Relaxed surfaces of V9O17 (P-1)

Miller indices refer to the conventional cell with roughly a = 5.6 Å, b = 7.1 Å, c = 14.7 Å, alpha = 96.3°, beta = 90.5°, gamma = 108.2°. A slab's termination, or an adsorbate's site, needn't be the most stable one. Unless it was free, the lattice is the bulk crystal's, which may come from another functional.

A (10-4) slab with OH added as an adsorbate (HO103V54, net moment 65 μB), relaxed in r2SCAN+U with the first 48 atoms held:
158
Lattice="6.9458 0 0 -0.9567 24.9627 0 0 0 23.8957" pbc="T T F"
O 5.307 3.987 5.952
O 6.576 6.715 6.069
O 4.069 1.241 6.191
O 1.893 23.525 6.363
O -0.036 11.034 6.482
O 0.662 20.86 6.642
O 3.169 9.965 6.822
O 5.302 15.57 6.791
O -0.47 18.101 6.787
V 5.848 5.234 6.923
O 4.535 12.717 6.93
O 4.095 6.218 7.022
O 5.423 8.782 7.04
O 1.905 7.238 7.084
V 5.068 10.764 7.065
O 2.889 3.51 7.193
O 0.728 4.517 7.168
V 3.532 0.139 7.281
O 6.463 1.823 7.329
V 1.465 10.698 7.321
O 1.684 0.818 7.438
V 4.733 2.795 7.374
V 0.039 7.76 7.394
V 3.658 8.062 7.356
V 2.412 5.38 7.508
V 1.335 22.436 7.486
O -0.501 23.112 7.63
O 4.265 24.115 7.574
V 1.208 2.695 7.685
V 5.695 16.923 7.722
V 0.092 19.704 7.713
O 5.198 20.443 7.724
O 2.827 15.084 7.771
O 4.078 17.81 7.799
O 3.01 21.448 7.796
V 6.93 0.013 7.905
V 4.573 14.104 7.854
O 1.828 18.778 7.915
V 1.198 14.051 8.058
V 4.74 22.299 8.096
O 0.831 9.308 8.234
O 1.835 12.264 8.198
V 2.285 16.946 8.175
V 3.542 19.643 8.229
O 5.257 4.039 8.417
O 0.44 16.05 8.353
O 6.501 6.721 8.582
O 6.336 13.645 8.664
O 4.073 1.438 8.738
O 5.056 10.872 8.897
O 1.841 23.697 8.896
O 3.705 8.15 9.069
O 2.454 5.477 9.237
O -0.663 18.363 9.312
O 0.521 20.927 9.252
O 1.219 2.808 9.412
O 4.94 15.667 9.374
O 6.904 0.119 9.63
O 3.888 13.274 9.699
O 4.773 22.336 9.809
O 1.587 14.234 9.999
O 2.68 16.882 10.004
O 3.62 19.661 9.96
V 5.68 12.315 10.06
V -0.217 15.192 10.064
V 4.394 9.632 10.229
O 2.611 10.422 10.204
O 0.415 11.453 10.271
V 3.347 15.078 10.321
O 6.105 8.765 10.447
V 2.139 12.277 10.35
V 4.07 1.53 10.511
V 3.097 6.9 10.486
O 1.353 7.714 10.5
O 4.827 6.055 10.64
V 1.847 23.821 10.607
O 3.597 3.411 10.72
V 1.839 4.224 10.666
O 0.083 5.025 10.695
V 0.894 9.591 10.668
O 5.794 2.381 10.781
O 2.331 0.709 10.862
V 0.59 1.552 10.86
V 6.56 6.918 10.858
O 3.563 24.638 10.915
V -0.563 18.376 10.993
V 0.624 21.159 10.957
V 5.306 4.231 11.094
O 2.335 21.988 11.061
O 0.155 23.02 11.107
V 5.306 23.8 11.095
O 0.105 16.577 11.302
V 2.989 18.263 11.265
O 1.189 19.242 11.335
V 4.026 21.125 11.258
O 6.091 13.788 11.351
O 4.928 11.104 11.506
O 5.841 20.184 11.607
O 3.728 8.359 11.7
O 2.469 5.64 11.926
O 4.791 17.784 11.926
O 3.446 15.086 11.998
O 1.229 2.963 12.105
O 2.249 12.535 12.065
O -0.01 0.305 12.28
O 0.93 9.766 12.388
O 4.645 22.562 12.404
O 6.589 7.074 12.626
O 3.403 19.79 12.658
O 4.06 1.665 12.799
O 5.317 4.312 12.844
O 2.345 17.377 12.953
V 6.164 13.803 13.081
V 0.492 16.497 13.13
V 4.964 11.145 13.222
V 1.57 19.438 13.294
O 1.008 21.192 13.337
V 3.722 8.469 13.42
O 0.937 14.663 13.392
V 5.167 19.332 13.448
O -0.252 12 13.514
O 5.635 15.634 13.502
O -0.048 18.348 13.525
V 2.484 5.779 13.647
O 4.509 13.004 13.589
V 2.673 13.746 13.599
V 4.016 16.526 13.593
O 1.86 24.043 13.569
O 3.259 10.335 13.687
V 1.261 3.09 13.834
O 5.434 9.334 13.751
V 1.429 11.025 13.817
O 2.025 7.661 13.896
V 0.004 0.41 13.994
O 4.187 6.644 13.994
V 3.62 0.714 14.069
O 0.784 4.968 14.132
V 5.958 5.807 14.062
V 0.186 8.37 14.062
O 2.951 3.956 14.182
V 4.668 22.661 14.233
O 1.753 1.265 14.313
O 6.511 2.27 14.307
O 5.305 20.734 14.327
O 4.248 24.639 14.311
V 4.786 3.265 14.46
O 3.241 15.347 14.53
O 4.424 17.879 14.519
V 1.229 22.677 14.452
O -0.556 23.493 14.492
O 2.101 12.593 14.672
O 3.188 22.228 14.9
O 0.873 9.949 14.953
O 6.607 7.318 15.214
O 4.073 1.775 15.345
O 5.313 4.481 15.44
O 1.045 22.428 16.221
H 1.901 22.235 16.623

A (10-4) slab with OH added as an adsorbate (HO103V54, net moment 65 μB), relaxed in r2SCAN+U with the first 48 atoms held:
158
Lattice="6.9458 0 0 -0.9567 24.9627 0 0 0 23.8957" pbc="T T F"
O 5.307 3.987 5.952
O 6.576 6.715 6.069
O 4.069 1.241 6.191
O 1.893 23.525 6.363
O -0.036 11.034 6.482
O 0.662 20.86 6.642
O 3.169 9.965 6.822
O 5.302 15.57 6.791
O -0.47 18.101 6.787
V 5.848 5.234 6.923
O 4.535 12.717 6.93
O 4.095 6.218 7.022
O 5.423 8.782 7.04
O 1.905 7.238 7.084
V 5.068 10.764 7.065
O 2.889 3.51 7.193
O 0.728 4.517 7.168
V 3.532 0.139 7.281
O 6.463 1.823 7.329
V 1.465 10.698 7.321
O 1.684 0.818 7.438
V 4.733 2.795 7.374
V 0.039 7.76 7.394
V 3.658 8.062 7.356
V 2.412 5.38 7.508
V 1.335 22.436 7.486
O -0.501 23.112 7.63
O 4.265 24.115 7.574
V 1.208 2.695 7.685
V 5.695 16.923 7.722
V 0.092 19.704 7.713
O 5.198 20.443 7.724
O 2.827 15.084 7.771
O 4.078 17.81 7.799
O 3.01 21.448 7.796
V 6.93 0.013 7.905
V 4.573 14.104 7.854
O 1.828 18.778 7.915
V 1.198 14.051 8.058
V 4.74 22.299 8.096
O 0.831 9.308 8.234
O 1.835 12.264 8.198
V 2.285 16.946 8.175
V 3.542 19.643 8.229
O 5.257 4.039 8.417
O 0.44 16.05 8.353
O 6.501 6.721 8.582
O 6.336 13.645 8.664
O 4.073 1.439 8.739
O 5.056 10.873 8.897
O 1.841 23.7 8.892
O 3.704 8.15 9.069
O 2.453 5.477 9.237
O -0.663 18.363 9.311
O 0.521 20.927 9.255
O 1.218 2.808 9.412
O 4.941 15.667 9.374
O 6.903 0.119 9.63
O 3.888 13.274 9.699
O 4.774 22.337 9.809
O 1.587 14.234 9.999
O 2.68 16.881 10.003
O 3.619 19.661 9.959
V 5.68 12.316 10.061
V -0.217 15.191 10.064
V 4.395 9.632 10.229
O 2.611 10.423 10.204
O 0.415 11.455 10.271
V 2.139 12.277 10.35
V 3.347 15.078 10.32
O 6.104 8.765 10.448
V 4.07 1.531 10.512
V 3.097 6.9 10.485
O 1.352 7.715 10.501
O 4.826 6.057 10.64
V 1.847 23.822 10.602
O 3.596 3.41 10.722
V 1.838 4.224 10.666
O 0.082 5.026 10.696
V 0.894 9.591 10.667
O 5.792 2.381 10.784
O 2.331 0.708 10.862
V 0.59 1.551 10.86
V 6.56 6.918 10.86
O 3.562 24.637 10.916
V -0.564 18.376 10.992
V 0.625 21.162 10.961
V 5.305 4.231 11.095
O 2.336 21.992 11.058
O 0.157 23.022 11.11
V 5.304 23.801 11.097
O 0.104 16.577 11.301
V 2.989 18.262 11.263
O 1.189 19.24 11.332
V 4.027 21.126 11.258
O 6.091 13.788 11.351
O 4.927 11.104 11.505
O 5.839 20.183 11.606
O 3.727 8.359 11.7
O 2.467 5.64 11.926
O 4.79 17.784 11.924
O 3.448 15.089 11.997
O 1.228 2.964 12.105
O 2.25 12.538 12.063
O -0.012 0.305 12.282
O 0.93 9.769 12.386
O 4.644 22.562 12.405
O 6.587 7.074 12.629
O 3.4 19.79 12.659
O 4.053 1.66 12.802
O 5.313 4.314 12.844
O 2.343 17.376 12.95
V 6.164 13.802 13.081
V 0.492 16.497 13.129
V 4.963 11.145 13.222
V 1.568 19.434 13.287
O 1.001 21.191 13.303
V 3.72 8.47 13.42
O 0.937 14.663 13.392
V 5.165 19.333 13.446
O -0.253 12.001 13.514
O 5.635 15.637 13.502
O -0.048 18.35 13.523
V 2.479 5.78 13.646
O 4.509 13.004 13.589
V 2.673 13.745 13.599
V 4.018 16.525 13.59
O 1.855 24.047 13.608
O 3.258 10.336 13.687
V 1.257 3.092 13.834
O 5.433 9.334 13.751
V 1.428 11.025 13.819
O 2.021 7.663 13.897
V 0.001 0.412 13.996
O 4.184 6.645 13.993
V 3.617 0.716 14.079
O 0.78 4.97 14.132
V 5.953 5.807 14.064
V 0.183 8.369 14.065
O 2.947 3.958 14.18
V 4.663 22.66 14.237
O 1.746 1.272 14.321
O 6.505 2.274 14.305
O 5.305 20.735 14.323
O 4.247 24.641 14.316
V 1.21 22.651 14.443
V 4.781 3.266 14.461
O 3.241 15.347 14.527
O 4.424 17.881 14.515
O -0.559 23.495 14.502
O 2.101 12.594 14.672
O 3.186 22.232 14.902
O 0.87 9.948 14.953
O 6.603 7.318 15.217
O 4.071 1.783 15.352
O 5.307 4.481 15.442
O 0.988 22.232 16.173
H 1.822 22.043 16.619

A (10-4) slab with O added as an adsorbate (O103V54, net moment 64 μB), relaxed in r2SCAN+U with the first 48 atoms held:
157
Lattice="6.9458 0 0 -0.9567 24.9627 0 0 0 23.8957" pbc="T T F"
O 5.307 3.987 5.952
O 6.576 6.715 6.069
O 4.069 1.241 6.191
O 1.893 23.525 6.363
O -0.036 11.034 6.482
O 0.662 20.86 6.642
O 3.169 9.965 6.822
O 5.302 15.57 6.791
O -0.47 18.101 6.787
V 5.848 5.234 6.923
O 4.535 12.717 6.93
O 4.095 6.218 7.022
O 5.423 8.782 7.04
O 1.905 7.238 7.084
V 5.068 10.764 7.065
O 2.889 3.51 7.193
O 0.728 4.517 7.168
V 3.532 0.139 7.281
O 6.463 1.823 7.329
V 1.465 10.698 7.321
O 1.684 0.818 7.438
V 4.733 2.795 7.374
V 0.039 7.76 7.394
V 3.658 8.062 7.356
V 2.412 5.38 7.508
V 1.335 22.436 7.486
O -0.501 23.112 7.63
O 4.265 24.115 7.574
V 1.208 2.695 7.685
V 5.695 16.923 7.722
V 0.092 19.704 7.713
O 5.198 20.443 7.724
O 2.827 15.084 7.771
O 4.078 17.81 7.799
O 3.01 21.448 7.796
V 6.93 0.013 7.905
V 4.573 14.104 7.854
O 1.828 18.778 7.915
V 1.198 14.051 8.058
V 4.74 22.299 8.096
O 0.831 9.308 8.234
O 1.835 12.264 8.198
V 2.285 16.946 8.175
V 3.542 19.643 8.229
O 5.257 4.039 8.417
O 0.44 16.05 8.353
O 6.501 6.721 8.582
O 6.336 13.645 8.664
O 4.074 1.435 8.746
O 5.054 10.876 8.896
O 1.842 23.691 8.891
O 3.703 8.152 9.069
O 2.453 5.478 9.235
O 0.53 20.936 9.241
O -0.655 18.373 9.317
O 1.217 2.808 9.409
O 4.942 15.671 9.375
O 6.902 0.115 9.629
O 3.888 13.279 9.698
O 4.774 22.335 9.811
O 1.587 14.237 9.999
O 2.676 16.883 10.003
O 3.623 19.666 9.961
V 5.68 12.313 10.059
V -0.217 15.192 10.064
V 4.393 9.63 10.231
O 2.609 10.423 10.202
O 0.414 11.455 10.273
V 2.137 12.275 10.348
V 3.347 15.078 10.321
O 6.103 8.767 10.446
V 4.069 1.528 10.527
V 3.096 6.9 10.486
O 1.349 7.715 10.502
O 4.823 6.058 10.637
V 1.846 23.819 10.599
O 3.594 3.406 10.722
V 1.836 4.224 10.667
O 0.08 5.027 10.693
V 0.892 9.588 10.668
O 5.792 2.377 10.787
O 2.328 0.695 10.853
V 0.591 1.552 10.862
V 6.556 6.916 10.862
V 0.623 21.162 10.938
O 3.56 24.624 10.92
V -0.557 18.383 10.997
V 5.302 4.229 11.092
O 2.329 21.984 11.083
O 0.16 23.015 11.12
V 5.304 23.803 11.098
O 0.104 16.581 11.302
V 2.994 18.263 11.255
V 4.026 21.131 11.268
O 6.088 13.788 11.351
O 1.197 19.257 11.355
O 4.924 11.103 11.505
O 5.854 20.193 11.612
O 3.723 8.361 11.7
O 2.464 5.641 11.923
O 4.793 17.799 11.918
O 3.45 15.106 11.997
O 1.227 2.962 12.097
O 2.254 12.545 12.062
O 0.005 0.304 12.279
O 0.928 9.773 12.386
O 4.659 22.559 12.409
O 6.58 7.077 12.629
O 3.396 19.793 12.671
O 4.033 1.619 12.799
O 5.304 4.316 12.835
O 2.337 17.386 12.957
V 6.163 13.795 13.08
V 0.491 16.49 13.13
V 4.958 11.141 13.222
V 1.597 19.382 13.315
V 3.713 8.467 13.421
O 0.935 14.658 13.391
O 0.997 21.168 13.422
O -0.256 11.998 13.511
O 5.634 15.635 13.502
O -0.044 18.345 13.533
V 5.168 19.334 13.456
V 2.472 5.781 13.646
O 4.506 13.004 13.588
V 2.67 13.738 13.6
V 4.021 16.515 13.593
O 3.252 10.337 13.687
V 1.246 3.103 13.832
O 5.427 9.335 13.75
V 1.424 11.02 13.822
O 1.86 24.091 13.81
O 2.013 7.666 13.896
V 0.028 0.431 13.994
O 4.175 6.648 13.993
V 3.609 0.693 14.111
O 0.771 4.98 14.133
V 5.944 5.805 14.066
V 0.177 8.365 14.068
O 2.936 3.964 14.177
V 4.674 22.687 14.242
O 6.49 2.278 14.282
O 5.306 20.731 14.327
O 4.305 24.646 14.341
O 1.737 1.331 14.354
V 4.769 3.255 14.456
O 3.239 15.347 14.53
O 4.422 17.877 14.511
O -0.505 23.492 14.501
V 1.157 22.546 14.552
O 2.098 12.593 14.675
O 3.187 22.261 14.828
O 0.864 9.949 14.957
O 6.593 7.321 15.221
O 4.076 1.784 15.37
O 5.299 4.48 15.427
O 0.998 22.097 16.058

A (10-4) slab with O2H added as an adsorbate (HO104V54, net moment 65 μB), relaxed in r2SCAN+U with the first 48 atoms held:
159
Lattice="6.9458 0 0 -0.9567 24.9627 0 0 0 23.8957" pbc="T T F"
O 5.307 3.987 5.952
O 6.576 6.715 6.069
O 4.069 1.241 6.191
O 1.893 23.525 6.363
O -0.036 11.034 6.482
O 0.662 20.86 6.642
O 3.169 9.965 6.822
O 5.302 15.57 6.791
O -0.47 18.101 6.787
V 5.848 5.234 6.923
O 4.535 12.717 6.93
O 4.095 6.218 7.022
O 5.423 8.782 7.04
O 1.905 7.238 7.084
V 5.068 10.764 7.065
O 2.889 3.51 7.193
O 0.728 4.517 7.168
V 3.532 0.139 7.281
O 6.463 1.823 7.329
V 1.465 10.698 7.321
O 1.684 0.818 7.438
V 4.733 2.795 7.374
V 0.039 7.76 7.394
V 3.658 8.062 7.356
V 2.412 5.38 7.508
V 1.335 22.436 7.486
O -0.501 23.112 7.63
O 4.265 24.115 7.574
V 1.208 2.695 7.685
V 5.695 16.923 7.722
V 0.092 19.704 7.713
O 5.198 20.443 7.724
O 2.827 15.084 7.771
O 4.078 17.81 7.799
O 3.01 21.448 7.796
V 6.93 0.013 7.905
V 4.573 14.104 7.854
O 1.828 18.778 7.915
V 1.198 14.051 8.058
V 4.74 22.299 8.096
O 0.831 9.308 8.234
O 1.835 12.264 8.198
V 2.285 16.946 8.175
V 3.542 19.643 8.229
O 5.257 4.039 8.417
O 0.44 16.05 8.353
O 6.501 6.721 8.582
O 6.336 13.645 8.664
O 4.072 1.435 8.743
O 5.053 10.876 8.897
O 1.843 23.684 8.902
O 3.702 8.151 9.069
O 2.451 5.476 9.236
O 0.543 20.955 9.204
O -0.647 18.385 9.324
O 1.216 2.805 9.411
O 4.943 15.675 9.376
O 6.9 0.11 9.627
O 3.889 13.282 9.699
O 4.765 22.332 9.812
O 1.587 14.24 9.999
O 2.68 16.892 10.005
O 3.633 19.678 9.963
V 5.68 12.314 10.059
V -0.216 15.196 10.066
V 4.393 9.629 10.231
O 2.609 10.423 10.204
O 0.414 11.455 10.275
V 2.137 12.276 10.348
V 3.348 15.083 10.321
O 6.102 8.765 10.447
V 4.066 1.523 10.521
V 3.095 6.897 10.486
O 1.348 7.714 10.503
O 4.822 6.055 10.64
V 1.841 23.813 10.613
O 3.591 3.404 10.722
V 1.835 4.219 10.669
O 0.078 5.024 10.697
V 0.892 9.587 10.669
O 5.788 2.376 10.784
O 2.325 0.692 10.856
V 0.585 1.546 10.863
V 6.556 6.913 10.863
V 0.616 21.159 10.892
O 3.556 24.623 10.921
V -0.551 18.395 11.005
V 5.301 4.225 11.095
O 2.315 21.971 11.107
O 0.149 22.998 11.109
V 5.296 23.796 11.104
O 0.107 16.588 11.302
V 3.004 18.277 11.254
V 4.032 21.142 11.291
O 6.089 13.79 11.351
O 1.203 19.28 11.365
O 4.925 11.103 11.506
O 5.874 20.213 11.617
O 3.722 8.358 11.7
O 2.463 5.637 11.924
O 4.8 17.814 11.922
O 3.451 15.113 11.997
O 1.224 2.958 12.103
O 2.257 12.548 12.06
O -0.006 0.296 12.273
O 0.928 9.771 12.388
O 4.669 22.568 12.435
O 6.58 7.073 12.63
O 3.404 19.805 12.685
O 4.037 1.632 12.791
O 5.303 4.31 12.84
O 2.342 17.4 12.954
V 6.165 13.796 13.081
V 0.493 16.493 13.131
V 4.958 11.14 13.222
V 1.609 19.376 13.325
V 3.713 8.464 13.42
O 0.937 14.661 13.391
O -0.254 11.998 13.511
O 5.637 15.638 13.503
O -0.029 18.348 13.542
V 5.173 19.341 13.472
V 2.471 5.776 13.646
O 4.508 13.005 13.588
V 2.672 13.739 13.6
V 4.025 16.518 13.596
O 1.112 21.184 13.629
O 3.252 10.335 13.687
O 1.873 24.007 13.667
V 1.249 3.089 13.836
O 5.427 9.333 13.75
V 1.424 11.018 13.823
O 2.013 7.663 13.896
V 0.01 0.426 13.995
O 4.175 6.644 13.992
V 3.619 0.679 14.08
O 0.769 4.971 14.13
V 5.945 5.8 14.068
V 0.176 8.363 14.067
O 2.935 3.96 14.181
O 1.74 1.279 14.333
O 6.5 2.282 14.314
V 4.82 22.692 14.278
O 4.257 24.666 14.332
O 5.315 20.746 14.351
V 4.766 3.255 14.46
O 3.238 15.349 14.53
O 4.422 17.876 14.52
V 1.532 22.544 14.643
O -0.53 23.6 14.639
O 2.098 12.593 14.674
O 0.864 9.947 14.959
O 3.154 22.242 15.058
O 6.594 7.318 15.221
O 4.055 1.776 15.347
O 5.293 4.48 15.435
O 0.82 22.094 16.28
H 0.335 23.898 16.396
O 1.193 23.46 16.57

A (10-4) slab with O2H added as an adsorbate (HO104V54, net moment 65 μB), relaxed in r2SCAN+U with the first 48 atoms held:
159
Lattice="6.9458 0 0 -0.9567 24.9627 0 0 0 23.8957" pbc="T T F"
O 5.307 3.987 5.952
O 6.576 6.715 6.069
O 4.069 1.241 6.191
O 1.893 23.525 6.363
O -0.036 11.034 6.482
O 0.662 20.86 6.642
O 3.169 9.965 6.822
O 5.302 15.57 6.791
O -0.47 18.101 6.787
V 5.848 5.234 6.923
O 4.535 12.717 6.93
O 4.095 6.218 7.022
O 5.423 8.782 7.04
O 1.905 7.238 7.084
V 5.068 10.764 7.065
O 2.889 3.51 7.193
O 0.728 4.517 7.168
V 3.532 0.139 7.281
O 6.463 1.823 7.329
V 1.465 10.698 7.321
O 1.684 0.818 7.438
V 4.733 2.795 7.374
V 0.039 7.76 7.394
V 3.658 8.062 7.356
V 2.412 5.38 7.508
V 1.335 22.436 7.486
O -0.501 23.112 7.63
O 4.265 24.115 7.574
V 1.208 2.695 7.685
V 5.695 16.923 7.722
V 0.092 19.704 7.713
O 5.198 20.443 7.724
O 2.827 15.084 7.771
O 4.078 17.81 7.799
O 3.01 21.448 7.796
V 6.93 0.013 7.905
V 4.573 14.104 7.854
O 1.828 18.778 7.915
V 1.198 14.051 8.058
V 4.74 22.299 8.096
O 0.831 9.308 8.234
O 1.835 12.264 8.198
V 2.285 16.946 8.175
V 3.542 19.643 8.229
O 5.257 4.039 8.417
O 0.44 16.05 8.353
O 6.501 6.721 8.582
O 6.336 13.645 8.664
O 4.078 1.439 8.736
O 5.053 10.873 8.898
O 1.848 23.706 8.884
O 3.703 8.149 9.07
O 2.455 5.477 9.237
O 0.521 20.918 9.233
O -0.672 18.359 9.317
O 1.22 2.81 9.41
O 4.937 15.666 9.377
O 6.908 0.122 9.629
O 3.886 13.276 9.702
O 4.786 22.332 9.815
O 1.585 14.235 10
O 2.669 16.879 10.008
O 3.603 19.659 9.959
V 5.679 12.312 10.06
V -0.221 15.191 10.066
V 4.394 9.628 10.232
O 2.61 10.421 10.206
O 0.413 11.453 10.273
V 3.344 15.078 10.324
V 2.136 12.275 10.35
V 4.08 1.537 10.512
V 3.098 6.897 10.489
O 1.352 7.713 10.505
O 6.104 8.763 10.451
O 4.828 6.055 10.643
V 1.86 23.831 10.595
O 3.602 3.409 10.717
V 1.841 4.223 10.668
O 0.086 5.026 10.696
V 0.893 9.588 10.671
O 2.341 0.712 10.843
O 5.804 2.378 10.782
V 0.601 1.55 10.862
V 6.56 6.915 10.868
V 0.628 21.169 10.941
O 3.58 24.634 10.902
V -0.57 18.382 10.997
O 2.354 21.997 11.017
V 5.311 4.228 11.093
O 0.162 23.03 11.076
V 5.316 23.81 11.085
O 0.085 16.576 11.31
V 2.951 18.266 11.269
O 1.176 19.232 11.331
V 4.024 21.121 11.253
O 6.086 13.787 11.353
O 4.925 11.1 11.508
O 5.82 20.184 11.597
O 3.725 8.355 11.704
O 2.47 5.634 11.928
O 4.761 17.811 11.935
O 3.44 15.106 12.003
O 1.236 2.957 12.103
O 2.248 12.542 12.064
O 0.025 0.285 12.288
O 0.927 9.767 12.389
O 4.673 22.573 12.435
O 6.584 7.063 12.635
O 3.346 19.814 12.656
O 4.062 1.625 12.762
O 5.315 4.294 12.836
O 2.319 17.388 12.985
V 6.155 13.799 13.083
V 0.481 16.498 13.136
O 0.927 21.261 13.063
V 4.957 11.138 13.225
V 3.717 8.459 13.425
O 0.926 14.664 13.395
V 5.131 19.322 13.433
V 1.545 19.447 13.354
O -0.26 11.997 13.517
O 5.622 15.637 13.504
O -0.069 18.37 13.499
O 1.894 24.072 13.531
O 4.5 13.001 13.589
V 2.664 13.74 13.602
V 4.003 16.52 13.6
V 2.481 5.767 13.651
O 3.252 10.329 13.691
V 1.263 3.083 13.837
O 5.429 9.326 13.755
V 1.421 11.016 13.823
O 2.018 7.652 13.901
V 0.056 0.396 14.004
V 3.605 0.653 14.019
O 4.181 6.632 13.997
O 0.78 4.956 14.135
V 5.948 5.782 14.072
V 0.179 8.354 14.072
O 2.946 3.941 14.182
V 4.675 22.7 14.237
O 1.765 1.28 14.334
O 6.518 2.234 14.294
O 5.212 20.729 14.323
V 1.224 22.478 14.299
O 4.323 24.618 14.343
V 4.777 3.209 14.449
O 3.233 15.342 14.536
O 4.419 17.882 14.519
O -0.47 23.398 14.576
O 2.092 12.59 14.675
O 3.114 22.326 14.889
O 0.865 9.94 14.958
O 6.598 7.304 15.222
O 4.081 1.727 15.318
O 5.312 4.438 15.419
O 1.859 20.078 15.388
H 2.729 20.525 15.493
O 0.965 21.224 15.66

A (10-4) slab with OH added as an adsorbate (HO103V54, net moment 65 μB), relaxed in r2SCAN+U with the first 48 atoms held:
158
Lattice="6.9458 0 0 -0.9567 24.9627 0 0 0 23.8957" pbc="T T F"
O 5.307 3.987 5.952
O 6.576 6.715 6.069
O 4.069 1.241 6.191
O 1.893 23.525 6.363
O -0.036 11.034 6.482
O 0.662 20.86 6.642
O 3.169 9.965 6.822
O 5.302 15.57 6.791
O -0.47 18.101 6.787
V 5.848 5.234 6.923
O 4.535 12.717 6.93
O 4.095 6.218 7.022
O 5.423 8.782 7.04
O 1.905 7.238 7.084
V 5.068 10.764 7.065
O 2.889 3.51 7.193
O 0.728 4.517 7.168
V 3.532 0.139 7.281
O 6.463 1.823 7.329
V 1.465 10.698 7.321
O 1.684 0.818 7.438
V 4.733 2.795 7.374
V 0.039 7.76 7.394
V 3.658 8.062 7.356
V 2.412 5.38 7.508
V 1.335 22.436 7.486
O -0.501 23.112 7.63
O 4.265 24.115 7.574
V 1.208 2.695 7.685
V 5.695 16.923 7.722
V 0.092 19.704 7.713
O 5.198 20.443 7.724
O 2.827 15.084 7.771
O 4.078 17.81 7.799
O 3.01 21.448 7.796
V 6.93 0.013 7.905
V 4.573 14.104 7.854
O 1.828 18.778 7.915
V 1.198 14.051 8.058
V 4.74 22.299 8.096
O 0.831 9.308 8.234
O 1.835 12.264 8.198
V 2.285 16.946 8.175
V 3.542 19.643 8.229
O 5.257 4.039 8.417
O 0.44 16.05 8.353
O 6.501 6.721 8.582
O 6.336 13.645 8.664
O 4.079 1.449 8.715
O 5.059 10.869 8.898
O 1.824 23.679 8.925
O 3.711 8.152 9.07
O 2.462 5.486 9.236
O 0.501 20.888 9.241
O -0.693 18.332 9.308
O 1.224 2.825 9.408
O 4.933 15.652 9.377
O 6.914 0.105 9.626
O 3.886 13.263 9.703
O 4.769 22.331 9.816
O 1.586 14.225 10
O 2.671 16.859 9.999
O 3.609 19.666 9.958
V 5.681 12.31 10.06
V -0.221 15.182 10.062
V 4.401 9.629 10.229
O 2.616 10.418 10.206
O 0.417 11.448 10.271
V 3.344 15.064 10.322
V 2.14 12.272 10.351
V 4.093 1.542 10.483
V 3.108 6.903 10.481
O 1.362 7.716 10.499
O 6.111 8.762 10.453
O 4.839 6.059 10.642
O 3.616 3.43 10.703
V 1.857 4.228 10.653
O 0.098 5.03 10.689
V 0.9 9.588 10.669
V 1.851 23.842 10.659
O 2.344 0.754 10.799
V 0.601 1.545 10.824
O 5.814 2.397 10.752
O 3.596 24.662 10.848
V 6.572 6.917 10.862
V -0.602 18.353 10.985
V 0.607 21.145 10.952
O 2.33 21.972 11.034
V 5.326 4.233 11.081
O 0.128 22.997 11.107
V 2.973 18.25 11.236
V 5.278 23.756 11.155
O 0.077 16.558 11.31
O 1.16 19.187 11.298
V 4.021 21.151 11.298
O 6.087 13.779 11.354
O 4.933 11.097 11.51
O 5.801 20.15 11.603
O 3.738 8.355 11.705
O 2.479 5.648 11.921
O 4.751 17.756 11.927
O 3.434 15.079 12.002
O 1.252 2.96 12.088
O 2.245 12.524 12.068
O -0.011 0.308 12.256
O 0.937 9.756 12.39
O 4.631 22.566 12.5
O 6.609 7.055 12.633
O 3.35 19.777 12.641
O 4.121 1.681 12.72
O 5.35 4.298 12.84
O 1.9 24.101 12.924
O 2.305 17.378 12.955
V 6.157 13.789 13.085
V 0.464 16.481 13.134
O 0.881 21.131 13.078
V 4.969 11.134 13.226
V 1.544 19.356 13.239
V 3.739 8.462 13.423
O 0.925 14.652 13.399
V 5.112 19.328 13.445
O -0.251 11.989 13.52
O 5.619 15.619 13.513
O -0.089 18.34 13.527
V 2.518 5.778 13.637
O 4.505 12.988 13.593
V 2.666 13.735 13.6
V 4.002 16.512 13.583
O 3.267 10.32 13.694
V 1.3 3.083 13.806
O 5.448 9.32 13.758
V 1.433 11.013 13.821
V 1.249 22.744 13.823
V 3.623 0.66 13.9
O 2.045 7.649 13.903
V 0.057 0.394 13.963
O 4.215 6.627 13.996
O 3.025 3.944 14.113
O 0.83 4.942 14.146
V 5.98 5.769 14.063
V 0.198 8.349 14.067
O 6.532 2.293 14.244
O 1.79 1.241 14.293
O 4.285 24.621 14.345
O 5.13 20.702 14.353
O -0.346 23.523 14.385
V 4.8 3.195 14.46
O 3.223 15.333 14.524
O 4.39 17.863 14.515
V 4.592 22.731 14.512
O 2.098 12.58 14.676
O 2.7 22.408 14.723
O 0.88 9.93 14.955
O 6.624 7.285 15.213
O 4.152 1.875 15.298
O 5.322 4.411 15.442
O 4.917 22.589 16.265
H 4.223 22.189 16.802
